Relaxed surfaces of Co7ZnB4 (Amm2)

Miller indices refer to the conventional cell with roughly a = 7.1 Å, b = 4.2 Å, c = 7.0 Å. A slab's termination, or an adsorbate's site, needn't be the most stable one. Unless it was free, the lattice is the bulk crystal's, which may come from another functional.

A (100) slab (8 B, 14 Co and 2 Zn atoms, net moment 16.8 μB), relaxed in r2SCAN with the first 9 atoms held:
24
Lattice="4.0851 0 0 -1.853 3.6406 0 0 0 26.9486" pbc="T T F"
Co 3.997 0.054 11.719
B -0.919 1.966 12.275
B 0.063 3.567 12.275
Co 1.13 1.812 12.861
Zn 3.105 0.601 14.088
Co -0.846 3.023 14.088
Co 1.13 1.812 15.315
B -0.919 1.966 15.9
B 0.063 3.567 15.9
Zn 3.085 0.613 6.892
Co -0.838 3.019 7.163
Co 1.073 1.847 8.147
B -0.954 1.894 8.845
B 0.112 3.632 8.845
Co 4.027 0.036 9.396
Co 2.085 1.226 10.538
Co 0.094 2.447 10.537
Co 3.995 0.055 16.478
Co 2.099 1.217 17.619
Co 0.094 2.447 17.614
Co 3.957 0.079 18.872
B -0.89 1.991 19.346
B 0.054 3.53 19.346
Co 1.196 1.771 19.832

A (100) slab (16 B, 28 Co and 4 Zn atoms, net moment 33.9 μB), relaxed in r2SCAN:
48
Lattice="4.0851 0 0 -0.379 7.2812 0 0 0 28.1755" pbc="T T F"
Zn 0.975 0.719 7.022
Co 2.685 6.658 7.313
Co 2.992 1.794 8.271
Co 0.81 5.529 8.261
B 0.897 2.079 8.745
B 2.922 5.198 8.664
B -0.148 3.658 8.809
B 2.103 0.034 8.895
Co 0.059 0.029 9.427
Co 1.891 3.669 9.365
Co -0.11 2.449 10.545
Co 1.783 6.075 10.527
Co 1.978 1.235 10.555
Co -0.217 4.862 10.575
Co 0.089 0.053 11.749
Co 1.935 3.69 11.704
B 0.91 1.962 12.28
B -0.066 3.563 12.281
B 2.773 5.605 12.277
B 1.786 7.207 12.263
Co 2.95 1.816 12.862
Co 0.732 5.447 12.861
Zn 0.981 0.599 14.089
Co 0.844 3.021 14.088
Zn 2.834 4.24 14.086
Co 2.697 6.662 14.087
Co 2.964 1.807 15.314
Co 0.718 5.456 15.314
B 0.92 1.965 15.899
B -0.067 3.566 15.913
B 2.763 5.602 15.896
B 1.787 7.204 15.894
Co 1.942 3.694 16.427
Co 0.081 0.049 16.471
Co 2.015 1.222 17.601
Co -0.07 2.434 17.648
Co 3.831 4.876 17.621
Co 1.743 6.089 17.63
Co 1.912 3.67 18.748
Co 0.038 0.028 18.81
B -0.129 3.675 19.28
B 2.084 0.018 19.367
B 2.75 5.72 19.43
B 1.069 1.557 19.511
Co 3.042 1.889 19.914
Co 0.76 5.435 19.905
Co 0.832 3.018 20.863
Zn 2.828 4.36 21.154

A (011) slab (12 B, 21 Co and 3 Zn atoms, net moment 25.5 μB), relaxed in r2SCAN with the first 14 atoms held:
36
Lattice="4.0851 0 0 0 7.0777 0 0 0 24.3225" pbc="T T F"
Co 0.138 3.539 10.031
Zn 3.213 0 10.651
Co 2.32 2.369 11.198
Co 2.32 4.709 11.198
B 0.316 1.812 11.325
B 0.316 5.265 11.325
Co 1.225 0 11.869
Co 0.286 3.539 12.445
B 1.298 1.812 12.926
B 1.298 5.265 12.926
Co 3.334 1.227 13.081
Co 3.334 5.851 13.081
Co 2.37 3.539 13.672
Zn 1.36 0 14.291
Zn 1.057 0 7.032
Co 0.128 2.356 7.657
Co 0.128 4.721 7.657
B 2.183 1.7 7.758
B 2.183 5.378 7.758
Co 3.137 0 8.21
Co 2.116 3.539 8.6
B 3.149 1.815 9.301
B 3.149 5.263 9.301
Co 1.115 1.206 9.487
Co 1.115 5.872 9.487
Co 0.461 2.38 14.809
Co 0.461 4.698 14.809
B 2.555 1.826 14.952
B 2.555 5.252 14.952
Co 3.491 0 15.749
Co 2.478 3.539 16.082
B 3.516 1.852 16.544
B 3.516 5.226 16.544
Co 1.457 1.22 16.65
Co 1.457 5.858 16.65
Co 0.479 3.539 17.193

A (311) slab (24 B, 42 Co and 6 Zn atoms, net moment 52.8 μB), relaxed in r2SCAN with the first 24 atoms held:
72
Lattice="4.0851 0 0 1.474 13.0147 0 0 0 25.0286" pbc="T T F"
B 2.772 7.569 10.97
B 2.169 0.924 11.161
Co 3.992 3.979 11.239
Zn 4.687 10.464 11.253
Co 1.941 5.661 11.543
Co 4.808 7.758 11.545
Co 4.173 1.333 11.559
Co 2.576 12.147 11.624
Co 1.991 2.949 11.906
Co 2.699 9.441 11.916
B 4.625 12.595 12.032
B 4.022 5.857 12.079
B 0.919 4.514 12.95
B 1.79 10.884 13.141
Co 2.139 0.923 13.219
Zn 2.834 7.409 13.233
Co 4.173 2.606 13.523
Co 2.955 4.702 13.525
Co 3.794 11.293 13.539
Co 4.808 9.092 13.604
Co 0.846 6.386 13.896
Co 1.612 12.908 13.886
B 2.772 9.54 14.011
B 2.169 2.802 14.059
B 0.953 0.582 7.182
Zn 2.88 3.6 7.222
B 1.631 7.106 7.316
B 3.517 12.237 7.344
Co 3.556 10.188 7.384
Co 3.002 0.974 7.542
Co 1.478 11.76 7.513
Co 3.7 7.51 7.558
Co 0.695 5.259 7.708
B 2.715 5.773 7.876
Co 1.592 9.093 7.94
Co 0.896 2.485 7.976
B 4.599 10.658 8.977
B 4.059 3.944 9.178
Zn 0.999 0.437 9.323
Co 1.73 7.032 9.297
Co 1.968 4.395 9.547
Co 3.771 8.724 9.545
Co 2.972 2.18 9.631
Co 2.531 10.823 9.581
Co 3.822 5.998 9.908
Co 4.555 12.462 9.968
B 0.938 2.629 10.057
B 1.774 8.91 10.105
B 3.192 1.386 14.989
B 4.001 7.85 15.137
Co 1.781 10.929 15.234
Zn 0.982 4.379 15.255
Co 1.154 1.735 15.534
Co 1.929 8.277 15.534
Co 3.693 12.553 15.516
Co 2.948 6.028 15.585
Co 3.861 9.882 15.786
B 0.078 0.008 15.932
Co 3.066 3.254 15.899
B 0.863 6.531 15.966
Co 4.024 7.92 17.224
B 2.955 11.174 17.306
Co 4.943 11.7 17.416
B 2.198 4.741 17.509
Co 4.215 5.254 17.502
Co 1.954 9.453 17.531
Co 1.237 0.163 17.579
Co 1.19 2.973 17.6
Co 2.016 6.796 17.656
B 4.024 9.861 17.804
Zn 3.263 1.4 17.897
B 3.305 3.514 17.904

A (013) slab (24 B, 42 Co and 6 Zn atoms, net moment 51.6 μB), relaxed in r2SCAN with the first 24 atoms held:
72
Lattice="7.0777 0 0 0 7.2911 0 0 0 25.2267" pbc="T T F"
Co 0 0.564 11.107
B 1.812 1.623 11.09
B 5.265 1.623 11.09
Zn 0 2.99 11.099
Co 1.227 5.423 11.103
Co 5.851 5.423 11.103
Co 2.369 3.49 12.019
Co 4.709 3.49 12.019
B 1.812 7.265 11.987
B 5.265 7.265 11.987
Co 3.539 1.09 12.075
Co 3.539 5.963 12.097
Co 1.227 1.671 13.143
Co 5.851 1.671 13.143
Co 0 4.104 13.147
B 1.812 5.163 13.129
B 5.265 5.163 13.129
Zn 0 6.529 13.138
B 1.812 3.513 14.026
B 5.265 3.513 14.026
Co 3.539 2.212 14.137
Co 3.539 4.63 14.114
Co 2.369 7.03 14.058
Co 4.709 7.03 14.058
Zn 0 3.26 6.777
Co 0 0.758 6.972
B 1.699 1.906 7.123
B 5.378 1.906 7.123
Co 1.177 5.653 7.249
Co 5.901 5.653 7.249
B 1.925 0.255 7.522
B 5.152 0.255 7.522
Co 3.539 1.416 7.901
Co 2.352 3.673 7.872
Co 4.726 3.673 7.872
Co 3.539 6.219 7.971
Co 0 4.297 9.009
Co 1.209 1.891 9.103
Co 5.869 1.891 9.103
B 1.844 5.328 9.104
B 5.233 5.328 9.104
Zn 0 6.816 9.073
B 1.833 3.705 9.933
B 5.245 3.705 9.933
Co 2.356 7.242 9.922
Co 4.722 7.242 9.922
Co 3.539 2.416 10.023
Co 3.539 4.849 10.064
Co 0 0.359 15.194
B 1.803 1.417 15.165
B 5.275 1.417 15.165
Zn 0 2.81 15.205
Co 1.215 5.211 15.236
Co 5.863 5.211 15.236
B 1.774 7.078 16.024
B 5.304 7.078 16.024
Co 3.539 0.869 16.144
Co 2.382 3.288 16.068
Co 4.696 3.288 16.068
Co 3.539 5.708 16.158
Co 1.208 1.459 17.221
Co 5.87 1.459 17.221
Co 0 3.744 17.401
B 1.739 4.845 17.428
B 5.339 4.845 17.428
Zn 0 6.323 17.371
Co 2.381 6.752 17.956
Co 4.697 6.752 17.956
Co 3.539 1.943 18.137
B 1.87 3.192 18.051
B 5.208 3.192 18.051
Co 3.539 4.387 18.15

A (010) slab (20 B, 35 Co and 5 Zn atoms, net moment 42.6 μB), relaxed in r2SCAN:
60
Lattice="6.9653 0 0 0 7.0777 0 0 0 24.4385" pbc="T T F"
B 1.786 1.766 7.229
B 1.786 5.312 7.229
Zn 4.678 0 7.803
Co 2.231 0 7.905
Co 1.277 3.539 7.891
Co 0.005 1.237 7.982
Co 3.596 2.334 7.951
Co 5.858 3.539 8.042
Co 3.596 4.744 7.951
Co 0.005 5.841 7.982
B 1.814 1.857 8.997
B 1.814 5.221 8.997
B 5.288 1.789 9.097
B 5.288 5.289 9.097
Zn 1.148 0 10.1
Co 5.782 0 10.063
Co 3.474 1.22 10.09
Co 0.09 2.388 10.1
Co 2.338 3.539 10.095
Co 4.659 3.539 10.078
Co 0.09 4.69 10.1
Co 3.474 5.858 10.09
B 5.282 1.811 10.997
B 5.282 5.267 10.997
B 1.807 1.806 11.271
B 1.807 5.271 11.271
Co 2.301 0 12.219
Zn 4.635 0 12.219
Co 6.93 1.227 12.219
Co 3.585 2.366 12.219
Co 1.193 3.539 12.219
Co 5.803 3.539 12.219
Co 3.585 4.712 12.219
Co 6.93 5.851 12.219
B 1.807 1.806 13.167
B 1.807 5.271 13.167
B 5.282 1.811 13.442
B 5.282 5.267 13.442
Zn 1.148 0 14.339
Co 3.474 1.22 14.349
Co 0.09 2.388 14.339
Co 2.338 3.539 14.343
Co 0.09 4.69 14.339
Co 3.474 5.858 14.349
Co 5.782 0 14.375
Co 4.659 3.539 14.361
B 5.288 1.789 15.342
B 5.288 5.289 15.342
B 1.814 1.857 15.441
B 1.814 5.221 15.441
Co 5.858 3.539 16.396
Co 2.231 0 16.533
Co 0.005 1.237 16.456
Co 3.596 2.334 16.487
Co 1.277 3.539 16.547
Co 3.596 4.744 16.487
Co 0.005 5.841 16.456
Zn 4.678 0 16.636
B 1.786 1.766 17.21
B 1.786 5.312 17.21

A (211) slab (20 B, 35 Co and 5 Zn atoms, net moment 42.9 μB), relaxed in r2SCAN with the first 23 atoms held:
60
Lattice="4.0851 0 0 -0.379 10.1543 0 0 0 26.6464" pbc="T T F"
Co 2.955 0.444 11.129
Co 0.846 2.168 11.165
Co -0.291 8.542 11.536
Co 1.76 6.832 11.566
B 1.79 8.839 12.024
B -0.063 3.821 12.085
Co 1.941 4.3 12.395
Co 3.844 5.952 12.421
Zn 0.981 0.431 12.853
Co 2.955 2.154 12.889
B 2.772 7.691 13.14
B 0.919 2.673 13.201
Co 0.723 7.988 13.667
Co 2.699 9.712 13.702
Co -0.093 4.222 14.104
Co 1.941 5.931 14.074
B 2.169 1.211 14.623
B -0.063 6.228 14.561
Co 0.088 1.69 14.933
Co 1.991 3.342 14.959
Zn 2.834 7.975 15.391
Co 0.723 9.698 15.426
B 0.919 5.08 15.677
B 3.533 9.064 7.141
Co 1.5 9.49 7.363
Co 3.832 1.038 7.46
Zn 0.646 5.641 7.693
Co 2.582 7.349 7.851
B 0.515 7.877 7.969
B 2.741 2.738 8.137
Co 0.72 3.131 8.554
Co 2.735 4.727 8.632
Co 1.927 1.033 8.958
Co 3.597 9.434 9.092
B 4.018 1.33 9.491
B 1.814 6.399 9.546
Co 3.813 6.909 9.843
Co 1.603 8.56 9.883
Zn 2.836 3.038 10.359
Co 0.739 4.778 10.351
B 0.931 0.172 10.612
B 2.787 5.282 10.659
B 3.124 0.065 15.716
Co 2.966 5.435 16.206
Co 0.85 7.077 16.262
Co -0.01 3.322 16.6
Co 2.146 1.668 16.661
B 1.947 3.805 16.928
B -0.068 8.734 17.191
Co 0.141 0.744 17.393
Co 1.954 9.244 17.487
Co 2.96 7.059 18.01
B 0.943 7.677 18.239
Zn 0.955 5.56 18.35
Co 3.035 4.333 18.515
B 3.266 2.356 18.639
Co 1.16 2.898 18.653
Co 2.245 0.745 19.123
Co -0.052 9.278 19.133
B 0.231 1.177 19.382

A (113) slab (24 B, 42 Co and 6 Zn atoms, net moment 52.3 μB), relaxed in r2SCAN with the first 24 atoms held:
72
Lattice="7.2911 0 0 3.5394 7.3658 0 0 0 24.9182" pbc="T T F"
B 3.566 1.775 10.93
B 9.207 5.342 11.024
Co 7.34 2.301 11.115
Co 5.408 5.901 11.2
Co 2.449 3.41 11.493
Co 4.867 3.404 11.515
Zn 7.84 7.081 11.535
Co 10.266 7.078 11.543
Co 7.34 4.55 11.763
Co 1.868 0.893 11.879
B 3.566 5.093 11.886
B 5.668 1.459 12.028
B 7.317 1.211 12.89
B 5.668 4.777 12.984
Co 3.801 1.736 13.075
Co 9.159 5.336 13.16
Co 6.201 2.845 13.453
Co 8.619 2.839 13.475
Zn 4.301 6.516 13.495
Co 6.727 6.514 13.503
Co 3.801 3.985 13.723
Co 5.62 0.328 13.839
B 7.317 4.529 13.846
B 2.128 0.894 13.988
Zn 3.97 0.753 7.16
B 3.484 2.901 7.285
B 8.912 6.483 7.256
Co 7.065 3.372 7.389
Co 5.16 7.009 7.448
Co 2.192 4.488 7.541
Co 6.534 0.876 7.569
Co 4.676 4.601 7.614
B 3.266 6.203 7.59
Co 7.182 5.671 7.835
Co 1.729 1.984 7.912
B 5.193 2.535 7.908
B 7.171 2.277 9.033
B 5.517 5.898 9.099
Co 3.588 2.902 9.243
Co 8.965 6.491 9.293
Co 3.022 0.313 9.511
Co 5.976 3.929 9.521
Co 8.42 3.98 9.531
Zn 0.538 0.239 9.577
Co 3.595 5.138 9.796
Co 5.408 1.468 9.889
B 7.13 5.652 9.906
B 1.891 2.028 10.041
B 3.8 0.649 14.858
B 2.112 4.214 14.94
Co 7.551 1.166 15.057
Co 5.606 4.758 15.137
Co 2.655 2.28 15.424
Co 5.085 2.291 15.442
Zn 8.005 5.942 15.472
Co 3.2 5.97 15.533
Co 7.532 3.425 15.664
Co 5.614 7.11 15.716
B 3.749 4.001 15.787
B 5.853 0.388 15.913
B 0.41 0.121 16.982
Co 3.959 0.614 17.058
B 5.95 3.678 17.092
Co 2.063 4.238 17.078
Co 6.424 1.706 17.344
Co 1.593 1.749 17.414
Co 4.06 2.909 17.506
Co 6.902 5.429 17.539
Co 9.34 6.575 17.551
B 7.608 3.421 17.672
Zn 4.404 5.369 17.689
B 5.752 7.152 17.678
